Relaxed point defects in Cu3P4S3I3 (Pnma)

Each is one defect in a periodic cell, named by the atoms that it adds and removes. Nearby atoms may have rearranged, and its site needn't be the most stable one. Unless it was free, the lattice is the bulk crystal's, which may come from another functional.

One Cu vacancy (Cu23I24P32S24), relaxed in r2SCAN+rVV10:
103
Lattice="0 10.0144 -6.9522 0 20.0288 0 19.1622 0 0" pbc="T T T"
Cu 6.143 19.865 -6.778
Cu 2.554 22.599 -6.774
Cu 6.024 9.87 -6.669
Cu 2.585 12.491 -6.692
Cu 6.076 15.169 -6.663
Cu 6.106 25.213 -6.679
P 16.389 12.518 -6.407
P 16.391 22.535 -6.426
S 1.103 17.62 -6.331
S 1.084 27.603 -6.306
P 0.483 12.529 -6.113
P 0.48 22.562 -6.135
P 7.439 21.386 -5.868
P 7.403 11.363 -5.826
P 7.383 13.638 -5.783
I 3.669 14.695 -5.774
I 6.879 17.524 -5.823
I 3.76 20.489 -5.78
P 7.423 23.665 -5.843
I 3.706 24.715 -5.762
I 6.905 27.548 -5.817
I 3.712 10.422 -5.702
S 9.419 10.888 -5.501
S 9.389 14.147 -5.454
S 9.45 20.908 -5.527
S 9.426 24.168 -5.494
S 19.046 10.904 -4.91
S 19.036 14.165 -4.926
S 19.054 20.931 -4.933
S 19.031 24.19 -4.942
I 16.461 7.516 -4.603
I 13.293 10.397 -4.637
P 17.041 11.391 -4.58
P 17.034 13.664 -4.589
I 13.286 14.636 -4.636
I 16.465 17.529 -4.589
I 13.302 20.415 -4.639
P 17.046 21.408 -4.598
P 17.03 23.682 -4.605
I 13.29 24.658 -4.641
P 10.003 12.505 -4.286
P 10.028 22.53 -4.315
S 10.657 7.509 -4.112
S 10.663 17.531 -4.122
P 6.748 12.454 -3.977
P 6.779 22.504 -4.033
Cu 15.704 9.873 -3.731
Cu 12.096 12.514 -3.701
Cu 15.693 15.172 -3.735
Cu 15.713 19.893 -3.743
Cu 12.113 22.534 -3.703
Cu 15.696 25.191 -3.741
Cu 3.509 4.867 -3.183
Cu 7.04 7.532 -3.212
Cu 3.456 14.85 -3.173
Cu 7.053 17.522 -3.245
Cu 3.499 20.221 -3.225
P 12.389 7.51 -2.933
P 12.394 17.527 -2.941
S 8.491 12.466 -2.809
S 8.509 22.505 -2.848
P 9.142 17.524 -2.651
P 9.133 7.505 -2.642
P 2.134 8.647 -2.489
I 2.771 12.525 -2.356
P 2.161 18.704 -2.369
I 5.925 5.346 -2.295
P 2.164 6.386 -2.341
I 5.776 9.571 -2.331
I 5.891 15.4 -2.304
P 2.187 16.43 -2.339
I 5.885 19.643 -2.301
I 2.717 22.551 -2.337
S 0.114 9.069 -2.101
S 0.182 15.923 -2.007
S 0.151 19.188 -2.033
S 0.188 5.82 -1.935
S 9.74 15.889 -1.464
S 9.738 19.15 -1.451
S 9.737 5.874 -1.448
S 9.732 9.134 -1.446
I 15.464 5.375 -1.167
I 15.475 9.627 -1.159
I 15.475 15.408 -1.162
I 15.468 19.665 -1.168
I 12.265 2.501 -1.118
P 11.74 6.37 -1.111
P 11.737 8.644 -1.109
I 12.29 12.515 -1.119
P 11.744 16.384 -1.121
P 11.743 18.658 -1.113
P 18.732 7.492 -0.822
P 18.737 17.557 -0.83
S 18.121 12.527 -0.655
S 18.12 2.503 -0.632
P 2.815 7.615 -0.597
P 2.822 17.606 -0.528
Cu 13.065 4.847 -0.258
Cu 13.073 10.161 -0.26
Cu 13.073 14.867 -0.263
Cu 13.065 20.184 -0.258
Cu 16.644 7.493 -0.216
Cu 16.648 17.541 -0.23

One interstitial H atom (Cu24HI24P32S24, charge +1), loosely relaxed in r2SCAN+rVV10:
105
Lattice="0 10.0144 -6.9522 0 10.0144 6.9522 19.1622 0 0" pbc="T T T"
Cu 6.075 9.921 -6.687
I 3.647 10.368 -5.822
P 7.313 11.407 -5.671
S 9.32 10.891 -5.467
S 18.997 10.882 -4.949
I 16.48 7.511 -4.581
I 13.26 10.375 -4.614
P 16.998 11.376 -4.587
P 9.981 12.459 -4.241
S 10.749 7.493 -4.108
Cu 15.679 9.859 -3.708
Cu 12.063 12.476 -3.661
P 6.689 12.005 -3.592
Cu 7.172 7.467 -3.379
Cu 3.446 4.838 -3.283
Cu 3.45 10.169 -3.255
Cu 3.494 14.869 -3.259
P 12.458 7.499 -2.896
P 9.224 7.475 -2.669
S 8.503 12.413 -2.674
I 5.875 5.448 -2.403
P 2.138 6.358 -2.4
P 2.164 8.624 -2.367
I 5.94 9.61 -2.399
I 2.734 12.511 -2.38
I 5.902 15.449 -2.36
P 2.149 16.383 -2.417
S 0.155 15.889 -2.055
S 0.139 5.892 -2.047
S 0.182 9.152 -2
S 9.79 5.847 -1.47
S 9.771 9.101 -1.459
S 9.736 15.904 -1.49
I 12.236 2.497 -1.09
I 15.484 5.377 -1.136
P 11.783 6.357 -1.093
P 11.775 8.629 -1.088
I 15.47 9.635 -1.143
I 12.264 12.509 -1.085
I 15.47 15.396 -1.137
P 11.741 16.378 -1.125
P 18.738 17.517 -0.854
P 18.74 7.512 -0.826
S 18.047 2.496 -0.644
P 2.816 7.46 -0.573
S 18.064 12.517 -0.644
P 2.817 17.511 -0.607
Cu 13.084 4.829 -0.221
Cu 16.663 7.512 -0.211
Cu 13.074 10.166 -0.221
Cu 13.066 14.872 -0.235
Cu 16.665 17.524 -0.215
Cu 6.096 5.238 0.148
Cu 2.481 2.496 0.172
Cu 6.12 9.896 0.222
Cu 2.505 12.513 0.208
Cu 6.096 15.177 0.221
P 16.332 2.498 0.556
S 1.108 7.472 0.628
P 16.35 12.517 0.556
S 1.107 17.512 0.594
P 0.406 2.499 0.808
P 0.423 12.507 0.812
I 6.927 17.557 1.027
P 7.383 3.716 1.091
I 3.75 4.571 1.119
I 6.927 7.548 1.052
I 3.719 10.38 1.108
P 7.462 11.418 1.064
P 7.447 13.686 1.086
I 3.702 14.642 1.105
S 9.451 10.92 1.427
S 9.442 14.176 1.452
S 9.36 4.141 1.607
S 18.995 4.125 2.007
S 19.005 10.874 1.998
S 19.014 14.134 2.013
I 13.271 10.394 2.349
I 13.292 14.64 2.332
P 16.996 3.634 2.366
H 6.77 3.755 2.442
I 13.257 4.583 2.352
I 16.456 7.503 2.372
P 17.007 11.372 2.364
P 17.014 13.646 2.371
P 10.026 12.541 2.641
S 10.705 7.51 2.819
P 6.77 12.529 2.879
Cu 15.679 5.154 3.247
Cu 15.681 9.861 3.243
Cu 15.69 15.17 3.243
Cu 12.097 12.522 3.269
Cu 7.089 7.577 3.649
Cu 3.492 10.165 3.698
P 12.422 7.495 4.018
S 8.48 12.523 4.079
P 9.176 7.527 4.265
P 2.156 8.638 4.537
I 5.905 9.681 4.634
I 2.691 12.507 4.55
S 0.16 9.13 4.899
S 9.772 9.148 5.461
P 11.764 8.637 5.827
I 15.469 9.634 5.811
Cu 13.066 10.163 6.716

One interstitial H atom (Cu24HI24P32S24, charge -1), relaxed in r2SCAN+rVV10:
105
Lattice="0 10.0144 -6.9522 0 10.0144 6.9522 19.1622 0 0" pbc="T T T"
Cu 6.093 9.858 -6.744
P 7.446 11.389 -5.944
I 3.686 10.412 -5.845
S 9.441 10.896 -5.569
S 18.998 10.884 -4.997
I 16.479 7.514 -4.591
I 13.276 10.393 -4.614
P 17.004 11.379 -4.614
P 10.007 12.521 -4.363
S 10.678 7.547 -4.111
P 6.774 12.517 -4.132
Cu 15.682 9.869 -3.722
Cu 12.074 12.519 -3.692
Cu 3.469 4.869 -3.342
Cu 7.07 7.518 -3.302
Cu 3.487 10.171 -3.258
Cu 3.485 14.865 -3.261
P 12.386 7.53 -2.908
S 8.478 12.518 -2.918
P 9.146 7.521 -2.66
P 2.119 6.363 -2.461
I 5.834 5.427 -2.367
P 2.157 8.64 -2.422
I 5.89 9.657 -2.383
I 2.649 12.517 -2.405
I 5.885 15.383 -2.384
P 2.158 16.401 -2.426
S 0.112 5.905 -2.1
S 0.164 15.893 -2.054
S 0.166 9.157 -2.042
S 9.732 5.869 -1.505
S 9.719 9.135 -1.43
S 9.727 15.889 -1.445
I 15.452 9.641 -1.154
I 12.442 2.503 -1.122
I 15.475 5.407 -1.145
P 11.72 6.37 -1.115
P 11.717 8.646 -1.087
I 12.211 12.52 -1.099
I 15.468 15.393 -1.149
P 11.724 16.384 -1.094
P 18.725 7.52 -0.87
P 18.73 17.525 -0.87
S 18.031 2.509 -0.676
P 2.808 7.459 -0.637
S 18.045 12.52 -0.646
P 2.813 17.566 -0.634
Cu 13.059 4.864 -0.238
Cu 16.66 7.517 -0.219
Cu 13.045 10.171 -0.232
Cu 13.054 14.865 -0.234
Cu 16.663 17.522 -0.221
Cu 2.49 2.502 0.117
Cu 6.091 5.166 0.21
Cu 6.111 9.852 0.197
Cu 2.504 12.518 0.203
Cu 6.125 15.187 0.191
P 16.326 2.51 0.537
S 1.097 7.467 0.569
P 16.33 12.52 0.554
S 1.101 17.562 0.571
P 0.414 2.499 0.757
P 0.418 12.515 0.801
P 7.443 3.636 1.009
I 3.624 10.314 1.031
I 3.629 14.718 1.028
I 3.681 4.608 1.104
I 6.889 7.498 1.069
P 7.368 11.396 1.129
P 7.369 13.64 1.128
I 6.888 17.538 1.067
S 9.437 4.135 1.39
S 9.296 10.882 1.701
S 9.297 14.155 1.7
H 5.297 12.519 1.852
S 19.007 4.124 1.969
S 18.993 10.885 1.992
S 18.998 14.14 2.001
P 17.01 3.64 2.344
I 13.291 4.627 2.334
I 13.27 10.39 2.332
I 13.282 14.643 2.328
I 16.484 7.51 2.364
P 16.995 11.378 2.361
P 16.998 13.653 2.365
S 10.682 7.483 2.841
P 6.402 12.519 2.772
P 9.899 12.519 3.027
Cu 15.688 5.152 3.235
Cu 15.668 9.865 3.233
Cu 12.072 12.518 3.249
Cu 15.673 15.169 3.237
Cu 3.478 10.155 3.612
Cu 7.072 7.51 3.656
P 12.39 7.497 4.043
P 9.15 7.497 4.292
P 2.131 8.663 4.5
I 2.676 12.517 4.486
I 5.85 9.608 4.582
S 8.755 12.522 4.628
S 0.125 9.132 4.865
S 9.733 9.141 5.461
P 11.722 8.645 5.843
I 15.469 9.618 5.804
Cu 13.058 10.157 6.718

One interstitial H atom (Cu24HI24P32S24, atomic moments summing to 0.7 μB), loosely relaxed in r2SCAN+rVV10:
105
Lattice="0 10.0144 -6.9522 0 10.0144 6.9522 19.1622 0 0" pbc="T T T"
Cu 6.099 9.872 -6.804
I 3.701 10.401 -5.853
P 7.437 11.383 -5.932
S 9.433 10.892 -5.56
S 18.998 10.885 -4.979
I 16.469 7.515 -4.59
I 13.271 10.395 -4.62
P 17.001 11.382 -4.607
P 10.005 12.518 -4.353
S 10.676 7.525 -4.115
P 6.756 12.516 -4.124
Cu 15.68 9.869 -3.72
Cu 12.074 12.519 -3.696
Cu 3.434 4.863 -3.306
Cu 7.064 7.512 -3.299
Cu 3.487 10.169 -3.264
Cu 3.485 14.869 -3.265
P 12.392 7.524 -2.919
S 8.464 12.517 -2.917
P 9.145 7.516 -2.666
I 5.862 5.358 -2.41
P 2.122 6.384 -2.436
P 2.146 8.654 -2.419
I 5.886 9.64 -2.359
I 2.665 12.517 -2.428
I 5.883 15.401 -2.355
P 2.145 16.387 -2.419
S 0.124 5.905 -2.075
S 0.151 15.885 -2.052
S 0.153 9.161 -2.045
S 9.73 5.882 -1.484
S 9.727 9.139 -1.456
S 9.723 15.89 -1.464
I 15.45 9.641 -1.153
I 12.348 2.504 -1.103
I 15.469 5.398 -1.143
P 11.726 6.377 -1.115
P 11.726 8.651 -1.104
I 12.217 12.521 -1.104
I 15.457 15.404 -1.149
P 11.723 16.379 -1.107
P 18.726 7.527 -0.859
P 18.729 17.514 -0.857
S 18.044 2.509 -0.665
S 18.023 12.522 -0.661
P 2.805 7.496 -0.62
P 2.808 17.533 -0.615
Cu 13.06 4.866 -0.24
Cu 16.657 7.517 -0.22
Cu 13.053 10.171 -0.239
Cu 13.053 14.865 -0.242
Cu 16.659 17.523 -0.218
Cu 2.497 2.504 0.155
Cu 6.095 5.15 0.164
Cu 6.097 9.86 0.223
Cu 2.467 12.511 0.155
Cu 6.095 15.178 0.226
P 16.333 2.511 0.539
P 16.311 12.525 0.541
S 1.096 7.498 0.585
S 1.098 17.533 0.589
P 0.416 2.502 0.78
P 0.391 12.513 0.786
P 7.436 3.638 1.023
I 3.695 4.622 1.1
I 6.885 7.496 1.056
I 3.649 10.369 1.073
P 7.391 11.384 1.128
P 7.389 13.655 1.127
I 3.648 14.658 1.07
I 6.877 17.54 1.063
S 9.431 4.132 1.398
S 9.369 10.881 1.559
S 9.368 14.161 1.558
S 19.003 4.128 1.984
S 18.967 10.884 1.979
S 18.976 14.138 1.99
I 13.285 4.622 2.328
I 13.249 10.381 2.33
P 16.971 11.382 2.348
H 5.287 12.521 2.341
I 13.266 14.65 2.328
P 17.005 3.641 2.351
I 16.469 7.511 2.359
P 16.978 13.653 2.355
S 10.678 7.491 2.837
P 9.968 12.523 2.79
P 6.655 12.518 2.867
Cu 15.684 5.155 3.238
Cu 15.665 9.858 3.227
Cu 15.675 15.176 3.242
Cu 12.097 12.52 3.254
Cu 7.067 7.511 3.642
Cu 3.434 10.167 3.654
P 12.393 7.494 4.034
P 9.146 7.503 4.283
S 8.733 12.525 4.38
P 2.129 8.643 4.527
I 5.863 9.66 4.53
I 2.652 12.52 4.522
S 0.132 9.127 4.89
S 9.733 9.132 5.472
P 11.728 8.638 5.839
I 15.463 9.629 5.802
Cu 13.058 10.154 6.714
